Relaxed point defects in ZnIn2SnAs4 (I-42m)

Each is one defect in a periodic cell, named by the atoms that it adds and removes. Nearby atoms may have rearranged, and its site needn't be the most stable one. Unless it was free, the lattice is the bulk crystal's, which may come from another functional.

Ga in place of one Sn atom (As64GaIn32Sn15Zn16, charge -1), relaxed in r2SCAN+rVV10:
128
Lattice="11.9109 11.9109 0 -11.9109 11.9109 0 0 11.9109 11.9637" pbc="T T T"
Zn 5.958 5.965 0.001
Zn -11.906 11.924 0.015
Zn -5.954 11.916 -0.001
Zn 5.958 11.925 0.001
Sn -8.939 14.881 0.013
Sn 8.934 14.891 0.01
Zn 0.006 17.877 0.001
Sn 2.979 20.845 0.013
Sn -2.967 20.852 0.013
As -1.403 4.523 1.433
As -4.525 7.382 1.429
As 1.432 7.379 1.43
As -7.385 10.504 1.436
As -1.416 10.49 1.415
As 4.539 10.487 1.421
As -4.527 13.337 1.429
As 1.427 13.333 1.424
As 7.398 13.322 1.444
As -7.371 16.444 1.425
As -1.419 16.443 1.42
As 4.537 16.444 1.421
As -4.525 19.29 1.434
As 1.414 19.304 1.446
As -1.413 22.402 1.439
As -10.483 13.334 1.453
In -2.973 5.946 2.984
In -0.004 8.929 2.986
In -2.977 11.904 2.986
In 2.983 11.911 2.986
In -5.963 14.877 2.997
In 0.003 14.887 2.987
In 5.962 14.884 2.985
In -8.936 17.856 2.997
In -2.969 17.866 2.997
In 2.98 17.87 2.987
In -5.95 20.846 2.997
In 5.946 20.842 2.986
In 0.03 20.883 3.039
In -2.933 23.846 3.036
In 2.937 23.782 3.039
In -0.033 26.757 3.036
As -4.407 10.356 4.548
As 1.551 10.357 4.547
As -4.408 16.314 4.55
As 1.552 16.316 4.549
As -1.559 7.509 4.557
As -7.525 13.464 4.561
As -1.56 13.467 4.556
As 4.399 13.469 4.558
As -10.36 16.303 4.553
As 7.515 16.305 4.551
As -7.513 19.42 4.559
As -1.559 19.43 4.56
As 4.386 19.433 4.564
As -4.395 22.267 4.552
As 1.467 22.347 4.646
As -1.482 25.298 4.644
Zn -2.978 8.942 5.98
Zn 2.981 8.943 5.983
Sn 0.001 11.913 5.983
Zn -2.977 14.902 5.982
Zn 2.981 14.902 5.981
Sn -5.953 17.869 5.994
Sn 0.002 17.877 5.983
Sn 5.957 17.868 5.972
Zn -2.937 20.892 6.01
Zn 2.943 20.888 5.957
Sn -5.945 23.824 5.982
Ga 0.006 23.835 5.979
Sn 5.948 23.822 5.983
Zn -2.943 26.776 5.951
Zn 2.946 26.776 6.011
Sn 0.002 29.77 5.982
As -1.458 22.351 7.316
As 1.489 25.297 7.32
As -1.55 10.356 7.416
As -4.396 13.468 7.405
As 1.562 13.468 7.408
As -7.512 16.305 7.411
As -1.549 16.316 7.414
As 4.411 16.313 7.415
As -10.349 19.421 7.406
As -4.382 19.435 7.4
As 1.563 19.429 7.406
As 7.518 19.418 7.405
As -7.501 22.269 7.414
As 4.402 22.264 7.413
As -4.382 25.376 7.402
As -1.547 28.212 7.41
In -0.026 20.885 8.925
In -2.933 23.783 8.922
In 2.94 23.844 8.928
In 0.037 26.755 8.926
In 0 14.888 8.977
In -2.977 17.872 8.976
In 2.973 17.866 8.969
In -11.904 20.839 8.977
In -5.945 20.843 8.977
In 5.957 20.843 8.969
In -8.931 23.815 8.977
In 8.931 23.821 8.977
In -5.944 26.788 8.967
In 5.952 26.795 8.976
In -2.97 29.765 8.967
In 2.975 29.766 8.978
As -1.425 13.334 10.538
As -4.535 16.444 10.541
As 1.422 16.444 10.545
As -7.385 19.294 10.532
As -1.411 19.305 10.517
As 4.53 19.289 10.531
As -10.492 22.402 10.548
As -4.522 22.415 10.526
As 1.418 22.402 10.524
As 7.376 22.397 10.545
As -7.381 25.248 10.534
As -1.425 25.244 10.51
As 4.518 25.233 10.521
As 1.406 28.343 10.531
As -4.536 28.355 10.54
As -1.428 31.201 10.534
Zn -0.001 23.833 11.945
Zn -5.954 17.878 11.962
Zn -0.002 17.878 11.962
Sn -2.977 20.845 11.951
Sn 2.972 20.851 11.953
Sn -2.969 26.791 11.951
Sn 2.979 26.8 11.954
